Relaxed structures from a DFT study of the aqueous cleavage of the Si-O bond of Si(CH3)2(OH)-OSiH3 (a cluster model of a low-k organosilicate) by water (helped by H3PO4); 3 further explicit waters

They can include metastable forms and fragments. Learned potentials proposed many of the starting structures.

The reactants' complex (2 C, 21 H, 10 O, 1 P and 2 Si atoms, singlet), relaxed in B3LYP-D4 in a continuum of water:
36
pbc="F F F"
C 0.206 -0.337 -3.941
Si 0.023 -0.454 -2.101
C -0.978 -1.891 -1.506
O -0.745 0.911 -1.521
O 1.519 -0.54 -1.412
Si 3.003 0.113 -1.173
O 0.988 -1.615 2.011
O 1.109 0.919 1.543
P -0.225 1.701 1.801
O -1.361 0.983 0.969
O -0.668 1.496 3.292
O -0.047 3.137 1.472
O -1.026 -1.047 3.825
O 0.389 3.324 -1.293
O -2.881 -1.208 1.88
H 0.733 -1.22 -4.337
H 0.785 0.56 -4.217
H -0.779 -0.274 -4.43
H -1.04 -1.891 -0.405
H -0.522 -2.841 -1.826
H -2.003 -1.848 -1.908
H -0.293 1.8 -1.577
H 3.57 -0.428 0.083
H 3.894 -0.255 -2.303
H 2.925 1.592 -1.093
H 0.307 -1.602 2.722
H 0.573 -2.083 1.269
H 1.077 -0.091 1.686
H -1.172 0.931 -0.034
H -0.806 0.534 3.578
H -1.246 -1.364 4.715
H -1.804 -1.248 3.241
H 0.289 3.366 -0.313
H 1.346 3.268 -1.441
H -2.723 -1.951 1.277
H -2.417 -0.449 1.466

The products' complex (2 C, 21 H, 10 O, 1 P and 2 Si atoms, singlet), relaxed in B3LYP-D4 in a continuum of water:
36
pbc="F F F"
C -0.108 -0.612 3.599
Si -0.058 0.684 2.273
C 0.05 2.43 2.87
O -1.429 0.599 1.334
O -1.765 -1.525 -0.288
Si -3.188 -1.784 -1.1
O 1.28 0.411 1.305
O 1.413 1.26 -1.132
P 0.641 0.397 -2.193
O 0.4 -1.004 -1.715
O -0.657 1.165 -2.59
O 1.476 0.463 -3.512
O 3.54 -1.103 -3.639
O 1.787 -2.047 0.403
O -1.955 2.281 -0.706
H -0.184 -1.62 3.159
H -0.981 -0.459 4.255
H 0.802 -0.575 4.22
H -0.843 2.697 3.458
H 0.122 3.126 2.019
H 0.937 2.57 3.507
H -1.595 -0.234 0.822
H -3.541 -0.615 -1.945
H -4.226 -1.987 -0.064
H -3.09 -2.987 -1.965
H 1.345 0.958 -0.161
H 1.531 -0.535 1.109
H 2.284 -0.154 -3.545
H -0.945 -1.357 -0.836
H -1.177 1.625 -1.824
H 3.269 -2.032 -3.558
H 4.147 -0.957 -2.895
H 2.719 -2.207 0.191
H 1.369 -1.77 -0.447
H -1.77 1.736 0.104
H -1.599 3.162 -0.514

An intermediate (2 C, 21 H, 10 O, 1 P and 2 Si atoms, singlet), relaxed in B3LYP-D4 in a continuum of water:
36
pbc="F F F"
C 0.85 0.409 -2.156
Si 0.088 -0.418 -0.678
C -0.625 -2.135 -0.716
O 0.455 0.276 0.802
O 1.973 -1.317 -0.359
Si 2.823 -1.213 1.081
O 2.911 -2.751 -2.338
O -1.335 2.928 -0.52
P -0.554 3.63 0.574
O 0.891 2.94 0.706
O -0.351 5.1 0.443
O -1.272 3.359 1.984
O -1.548 0.449 -0.831
O -3.509 -0.371 0.817
O -1.619 0.727 2.479
H 1.268 -0.348 -2.839
H 1.682 1.055 -1.835
H 0.126 1.019 -2.714
H -1.692 -2.143 -0.984
H -0.508 -2.607 0.272
H -0.078 -2.757 -1.442
H -0.28 0.363 1.46
H 3.278 0.171 1.329
H 4.007 -2.091 0.905
H 2.01 -1.716 2.208
H 2.545 -2.406 -3.169
H 2.609 -3.673 -2.3
H 2.337 -1.883 -1.109
H 0.844 1.946 0.738
H -1.451 2.399 2.179
H -1.492 1.483 -0.695
H -3.688 -1.325 0.84
H -2.304 0.115 -0.274
H -4.374 0.054 0.703
H -2.393 0.306 2.038
H -1.625 0.425 3.4
